Relaxed structures: GeSb4Se4

In GeSb4Se4, one Ge atom in 4 was replaced by Al, Si or Bi. All runs used one cell of 36 atoms, in which the atoms and the lattice relaxed.

GeSb4Se4 (P-3m1), relaxed in SCAN+rVV10 (VASP):
{"group": "P-3m1", "cell": {"a": 4.099, "c": 16.469}, "sites": [["Ge", "1a", 0, 0, 0], ["Sb", "2d", "1/3", "2/3", 0.2066], ["Sb", "2d", "1/3", "2/3", 0.5491], ["Se", "2c", 0, 0, 0.2996], ["Se", "2d", "1/3", "2/3", 0.9056]]}

Al substituting for Ge in GeSb4Se4 (P-3m1), 1 in 4, relaxed in r2SCAN+rVV10 (our DFT code) (doubtful: the k-mesh, or the interpolation on it, may be too coarse):
{"group": "P-3m1", "cell": {"a": 8.159, "c": 16.815}, "sites": [["Al", "1a", 0, 0, 0], ["Ge", "3e", 0, 0.5, 0], ["Sb", "2d", "1/3", "2/3", 0.4501], ["Sb", "2d", "1/3", "2/3", 0.7971], ["Sb", "6i", 0.1657, 0.3313, 0.2011], ["Sb", "6i", 0.1675, 0.335, 0.5472], ["Se", "2c", 0, 0, 0.2926], ["Se", "2d", "1/3", "2/3", 0.0919], ["Se", "6i", 0.0043, 0.5022, 0.7088], ["Se", "6i", 0.1576, 0.3152, 0.9119]]}

Al substituting for Ge in GeSb4Se4 (P-3m1), 1 in 4, relaxed in rVV10 (our DFT code) (doubtful: the k-mesh, or the interpolation on it, may be too coarse):
{"group": "P-3m1", "cell": {"a": 8.364, "c": 16.734}, "sites": [["Al", "1a", 0, 0, 0], ["Ge", "3e", 0, 0.5, 0], ["Sb", "2d", "1/3", "2/3", 0.4487], ["Sb", "2d", "1/3", "2/3", 0.7933], ["Sb", "6i", 0.1661, 0.3322, 0.2067], ["Sb", "6i", 0.1676, 0.3352, 0.5478], ["Se", "2c", 0, 0, 0.3], ["Se", "2d", "1/3", "2/3", 0.0947], ["Se", "6i", 0.0032, 0.5016, 0.702], ["Se", "6i", 0.158, 0.316, 0.9091]]}

Al substituting for Ge in GeSb4Se4 (P-3m1), 1 in 4, relaxed in SCAN+rVV10 (VASP) (doubtful: the k-mesh, or the interpolation on it, may be too coarse):
{"group": "P-3m1", "cell": {"a": 8.193, "c": 16.359}, "sites": [["Al", "1a", 0, 0, 0], ["Ge", "3e", 0, 0.5, 0], ["Sb", "2d", "1/3", "2/3", 0.4476], ["Sb", "2d", "1/3", "2/3", 0.7937], ["Sb", "6i", 0.1661, 0.3322, 0.2064], ["Sb", "6i", 0.1677, 0.3355, 0.5486], ["Se", "2c", 0, 0, 0.3013], ["Se", "2d", "1/3", "2/3", 0.0943], ["Se", "6i", 0.0035, 0.5018, 0.7005], ["Se", "6i", 0.1579, 0.3158, 0.9095]]}

Si substituting for Ge in GeSb4Se4 (P-3m1), 1 in 4, relaxed in r2SCAN+rVV10 (our DFT code) (doubtful):
{"group": "P-3m1", "cell": {"a": 8.144, "c": 16.969}, "sites": [["Ge", "3e", 0, 0.5, 0], ["Sb", "2d", "1/3", "2/3", 0.452], ["Sb", "2d", "1/3", "2/3", 0.801], ["Sb", "6i", 0.1664, 0.3329, 0.2011], ["Sb", "6i", 0.1668, 0.3336, 0.5474], ["Se", "2c", 0, 0, 0.2911], ["Se", "2d", "1/3", "2/3", 0.0917], ["Se", "6i", 0.0023, 0.5012, 0.7099], ["Se", "6i", 0.1631, 0.3263, 0.9099], ["Si", "1a", 0, 0, 0]]}

Si substituting for Ge in GeSb4Se4 (P-3m1), 1 in 4, relaxed in rVV10 (our DFT code):
{"group": "P-3m1", "cell": {"a": 8.356, "c": 16.816}, "sites": [["Ge", "3e", 0, 0.5, 0], ["Sb", "2d", "1/3", "2/3", 0.4511], ["Sb", "2d", "1/3", "2/3", 0.7949], ["Sb", "6i", 0.1664, 0.3328, 0.2068], ["Sb", "6i", 0.1669, 0.3337, 0.5482], ["Se", "2c", 0, 0, 0.299], ["Se", "2d", "1/3", "2/3", 0.0949], ["Se", "6i", 0.0019, 0.5009, 0.7019], ["Se", "6i", 0.1634, 0.3267, 0.9067], ["Si", "1a", 0, 0, 0]]}

Si substituting for Ge in GeSb4Se4 (P-3m1), 1 in 4, relaxed in SCAN+rVV10 (VASP):
{"group": "P-3m1", "cell": {"a": 8.184, "c": 16.47}, "sites": [["Ge", "3e", 0, 0.5, 0], ["Sb", "2d", "1/3", "2/3", 0.4503], ["Sb", "2d", "1/3", "2/3", 0.7964], ["Sb", "6i", 0.1665, 0.3331, 0.2065], ["Sb", "6i", 0.1668, 0.3336, 0.5491], ["Se", "2c", 0, 0, 0.3001], ["Se", "2d", "1/3", "2/3", 0.0943], ["Se", "6i", 0.0019, 0.5009, 0.7011], ["Se", "6i", 0.1632, 0.3264, 0.9074], ["Si", "1a", 0, 0, 0]]}

Bi substituting for Ge in GeSb4Se4 (P-3m1), 1 in 4, relaxed in r2SCAN+rVV10 (our DFT code):
{"group": "P-3m1", "cell": {"a": 8.265, "c": 16.631}, "sites": [["Bi", "1a", 0, 0, 0], ["Ge", "3e", 0, 0.5, 0], ["Sb", "2d", "1/3", "2/3", 0.4529], ["Sb", "2d", "1/3", "2/3", 0.7899], ["Sb", "6i", 0.1664, 0.3327, 0.5478], ["Sb", "6i", 0.1679, 0.3358, 0.2053], ["Se", "2c", 0, 0, 0.2937], ["Se", "2d", "1/3", "2/3", 0.0936], ["Se", "6i", 0.0044, 0.5022, 0.2956], ["Se", "6i", 0.173, 0.346, 0.9043]]}

Bi substituting for Ge in GeSb4Se4 (P-3m1), 1 in 4, relaxed in rVV10 (our DFT code):
{"group": "P-3m1", "cell": {"a": 8.46, "c": 16.687}, "sites": [["Bi", "1a", 0, 0, 0], ["Ge", "3e", 0, 0.5, 0], ["Sb", "2d", "1/3", "2/3", 0.4528], ["Sb", "2d", "1/3", "2/3", 0.7836], ["Sb", "6i", 0.1662, 0.3324, 0.5484], ["Sb", "6i", 0.1676, 0.3352, 0.2098], ["Se", "2c", 0, 0, 0.2992], ["Se", "2d", "1/3", "2/3", 0.0959], ["Se", "6i", 0.0036, 0.5018, 0.3015], ["Se", "6i", 0.1718, 0.3436, 0.9022]]}

Bi substituting for Ge in GeSb4Se4 (P-3m1), 1 in 4, relaxed in SCAN+rVV10 (VASP):
{"group": "P-3m1", "cell": {"a": 8.297, "c": 16.215}, "sites": [["Bi", "1a", 0, 0, 0], ["Ge", "3e", 0, 0.5, 0], ["Sb", "2d", "1/3", "2/3", 0.4512], ["Sb", "2d", "1/3", "2/3", 0.7857], ["Sb", "6i", 0.1663, 0.3326, 0.5493], ["Sb", "6i", 0.1679, 0.3358, 0.2095], ["Se", "2c", 0, 0, 0.3013], ["Se", "2d", "1/3", "2/3", 0.0956], ["Se", "6i", 0.0046, 0.5023, 0.3031], ["Se", "6i", 0.1729, 0.3459, 0.9021]]}
